Relaxed structures: Ta(110) on BeO(10−10) (wurtzite structure)

The metal film is strained to fit the substrate, and the learned potential PET-MAD placed it. DFT then relaxed the substrate's upper half and the film's two nearest planes, with the rest of the film rigid.

The interface (48 Be, 48 O and 36 Ta atoms), relaxed in r2SCAN+rVV10:
132
Lattice="8.06 0 0 0 8.7249 0 0 0 28.07" pbc="T T F"
O 2.686 2.053 5.5
O 5.372 2.053 5.5
O 8.059 2.053 5.5
O 2.686 6.415 5.5
O 5.372 6.415 5.5
O 8.059 6.415 5.5
Be 0 3.52 5.75
Be 2.686 3.52 5.75
Be 5.373 3.52 5.75
Be 0 7.883 5.75
Be 2.686 7.883 5.75
Be 5.373 7.883 5.75
Be 1.343 1.495 6.079
Be 4.029 1.495 6.079
Be 6.716 1.495 6.079
Be 1.343 5.857 6.079
Be 4.029 5.857 6.079
Be 6.716 5.857 6.079
O 1.342 4.211 6.15
O 4.029 4.211 6.15
O 6.716 4.211 6.15
O 1.342 8.573 6.15
O 4.029 8.573 6.15
O 6.716 8.573 6.15
Be 1.343 0.046 7.84
Be 4.03 0.046 7.84
Be 6.716 0.046 7.84
O 1.343 1.653 7.819
O 4.03 1.653 7.819
O 6.717 1.653 7.819
Be 1.343 4.408 7.84
Be 4.03 4.408 7.84
Be 6.716 4.408 7.84
O 1.343 6.016 7.819
O 4.03 6.016 7.819
O 6.717 6.016 7.819
Be 0 2.186 8.544
Be 2.687 2.186 8.544
Be 5.373 2.186 8.544
O 0 3.834 8.544
O 2.687 3.834 8.544
O 5.373 3.834 8.544
Be 0 6.549 8.544
Be 2.687 6.549 8.544
Be 5.373 6.549 8.544
O 0 8.196 8.544
O 2.687 8.196 8.544
O 5.373 8.196 8.544
Be 2.693 0.015 10.133
Be 5.374 0.008 10.139
Be 8.056 0.011 10.133
O 5.369 1.649 10.125
O 8.059 1.648 10.123
O 2.676 1.65 10.124
Be 0.005 4.369 10.142
Be 2.682 4.367 10.138
Be 5.376 4.373 10.138
O 2.686 6.008 10.118
O 5.368 6.008 10.118
O 8.049 6.008 10.119
Be 4.015 2.193 10.828
Be 6.72 2.187 10.834
Be 6.699 6.547 10.844
Be 1.334 6.557 10.801
Be 4.033 6.553 10.835
Be 1.332 2.186 10.864
O 1.344 3.829 10.897
O 4.03 3.842 10.869
O 6.724 3.834 10.877
O 1.35 8.204 10.854
O 4.033 8.193 10.88
O 6.717 8.194 10.873
O 1.336 6.357 12.416
O 1.298 1.988 12.524
O 3.987 2.006 12.451
O 6.731 1.988 12.468
Be 4.021 3.637 12.536
Be 6.763 3.644 12.542
O 4.022 6.349 12.487
O 6.653 6.356 12.483
Be 1.373 7.998 12.502
Be 1.334 3.643 12.604
Be 4.059 8.014 12.568
Be 6.687 8 12.551
Be 2.657 5.741 12.983
Be 5.342 1.452 13.059
Be 8.028 5.844 13.113
Be 8.018 1.325 13.17
Be 2.658 1.422 13.187
O 5.395 4.126 13.228
Be 5.332 5.722 13.22
O 0.024 8.455 13.22
O 2.703 8.558 13.24
O 5.383 8.624 13.242
O 2.701 4.203 13.267
O 0.013 4.271 13.272
Ta 5.579 3.85 15.402
Ta 0.204 7.779 15.409
Ta 0.201 4.818 15.532
Ta 2.871 8.679 15.454
Ta 2.933 2.821 15.627
Ta 5.659 0.914 15.666
Ta 2.969 5.737 15.727
Ta 5.668 6.688 15.783
Ta 0.268 1.911 15.872
Ta 1.594 6.757 17.844
Ta 1.624 0.897 17.896
Ta 4.282 1.9 17.863
Ta 6.932 2.906 17.893
Ta 1.585 3.845 17.864
Ta 4.291 4.817 17.858
Ta 6.987 5.772 17.893
Ta 4.255 7.738 17.874
Ta 6.984 8.696 17.869
Ta 5.624 0.935 20.174
Ta 0.251 1.905 20.174
Ta 2.938 2.874 20.174
Ta 5.624 3.844 20.174
Ta 0.251 4.813 20.174
Ta 2.938 5.783 20.174
Ta 5.624 6.752 20.174
Ta 0.251 7.721 20.174
Ta 2.938 8.691 20.174
Ta 1.594 0.935 22.504
Ta 4.281 1.905 22.504
Ta 6.968 2.874 22.504
Ta 1.594 3.844 22.504
Ta 4.281 4.813 22.504
Ta 6.968 5.783 22.504
Ta 1.594 6.752 22.504
Ta 4.281 7.721 22.504
Ta 6.968 8.691 22.504

The substrate's slab alone (48 Be and 48 O atoms), relaxed in r2SCAN+rVV10:
96
Lattice="8.06 0 0 0 8.7249 0 0 0 28.07" pbc="T T F"
O 2.686 2.053 5.5
O 5.372 2.053 5.5
O 8.059 2.053 5.5
O 2.686 6.415 5.5
O 5.372 6.415 5.5
O 8.059 6.415 5.5
Be 0 3.52 5.75
Be 2.686 3.52 5.75
Be 5.373 3.52 5.75
Be 0 7.883 5.75
Be 2.686 7.883 5.75
Be 5.373 7.883 5.75
Be 1.343 1.495 6.079
Be 4.029 1.495 6.079
Be 6.716 1.495 6.079
Be 1.343 5.857 6.079
Be 4.029 5.857 6.079
Be 6.716 5.857 6.079
O 1.342 4.211 6.15
O 4.029 4.211 6.15
O 6.716 4.211 6.15
O 1.342 8.573 6.15
O 4.029 8.573 6.15
O 6.716 8.573 6.15
Be 1.343 0.046 7.84
Be 4.03 0.046 7.84
Be 6.716 0.046 7.84
O 1.343 1.653 7.819
O 4.03 1.653 7.819
O 6.717 1.653 7.819
Be 1.343 4.408 7.84
Be 4.03 4.408 7.84
Be 6.716 4.408 7.84
O 1.343 6.016 7.819
O 4.03 6.016 7.819
O 6.717 6.016 7.819
Be 0 2.186 8.544
Be 2.687 2.186 8.544
Be 5.373 2.186 8.544
O 0 3.834 8.544
O 2.687 3.834 8.544
O 5.373 3.834 8.544
Be 0 6.549 8.544
Be 2.687 6.549 8.544
Be 5.373 6.549 8.544
O 0 8.196 8.544
O 2.687 8.196 8.544
O 5.373 8.196 8.544
Be 2.684 0.004 10.136
Be 5.371 0.004 10.136
Be 8.057 0.004 10.136
O 2.684 1.651 10.136
O 5.371 1.651 10.136
O 8.057 1.651 10.136
Be 2.684 4.367 10.136
Be 5.371 4.367 10.136
Be 8.057 4.367 10.136
O 2.684 6.013 10.136
O 5.371 6.013 10.136
O 8.057 6.013 10.136
Be 1.341 2.225 10.828
Be 4.027 2.225 10.828
Be 6.714 2.225 10.828
O 1.341 3.831 10.845
O 4.027 3.831 10.845
O 6.714 3.831 10.845
Be 1.341 6.587 10.828
Be 4.027 6.587 10.828
Be 6.714 6.587 10.828
O 1.341 8.193 10.845
O 4.027 8.193 10.845
O 6.714 8.193 10.845
O 1.34 2.026 12.523
O 4.026 2.026 12.523
O 6.713 2.026 12.523
O 1.34 6.389 12.523
O 4.026 6.389 12.523
O 6.713 6.389 12.523
Be 1.339 3.671 12.6
Be 4.026 3.671 12.6
Be 6.713 3.671 12.6
Be 1.339 8.033 12.6
Be 4.026 8.033 12.6
Be 6.713 8.033 12.6
Be 2.683 1.335 12.916
Be 5.37 1.335 12.916
Be 8.056 1.335 12.916
Be 2.683 5.698 12.916
Be 5.37 5.698 12.916
Be 8.056 5.698 12.916
O 2.683 4.232 13.167
O 5.37 4.232 13.166
O 8.056 4.232 13.166
O 2.683 8.594 13.167
O 5.37 8.594 13.167
O 8.056 8.594 13.167

The strained film alone (36 Ta atoms), relaxed in r2SCAN+rVV10:
36
Lattice="8.06 0 0 0 8.7249 0 0 0 28.07" pbc="T T F"
Ta 6.445 0.778 15.335
Ta 1.072 1.748 15.335
Ta 3.759 2.717 15.335
Ta 6.445 3.687 15.335
Ta 1.072 4.656 15.335
Ta 3.759 5.625 15.335
Ta 6.445 6.595 15.335
Ta 1.072 7.564 15.335
Ta 3.759 8.534 15.335
Ta 2.415 0.779 17.545
Ta 5.101 1.748 17.545
Ta 7.788 2.718 17.545
Ta 2.415 3.687 17.545
Ta 5.101 4.657 17.545
Ta 7.788 5.626 17.545
Ta 2.415 6.595 17.545
Ta 5.101 7.565 17.545
Ta 7.788 8.534 17.545
Ta 6.446 0.78 19.833
Ta 1.072 1.749 19.833
Ta 3.759 2.718 19.833
Ta 6.446 3.688 19.833
Ta 1.072 4.657 19.833
Ta 3.759 5.627 19.833
Ta 6.446 6.596 19.833
Ta 1.072 7.566 19.833
Ta 3.759 8.535 19.833
Ta 2.416 0.78 22.163
Ta 5.102 1.749 22.163
Ta 7.789 2.718 22.163
Ta 2.416 3.688 22.163
Ta 5.102 4.657 22.163
Ta 7.789 5.627 22.163
Ta 2.416 6.596 22.163
Ta 5.102 7.566 22.163
Ta 7.789 8.535 22.163
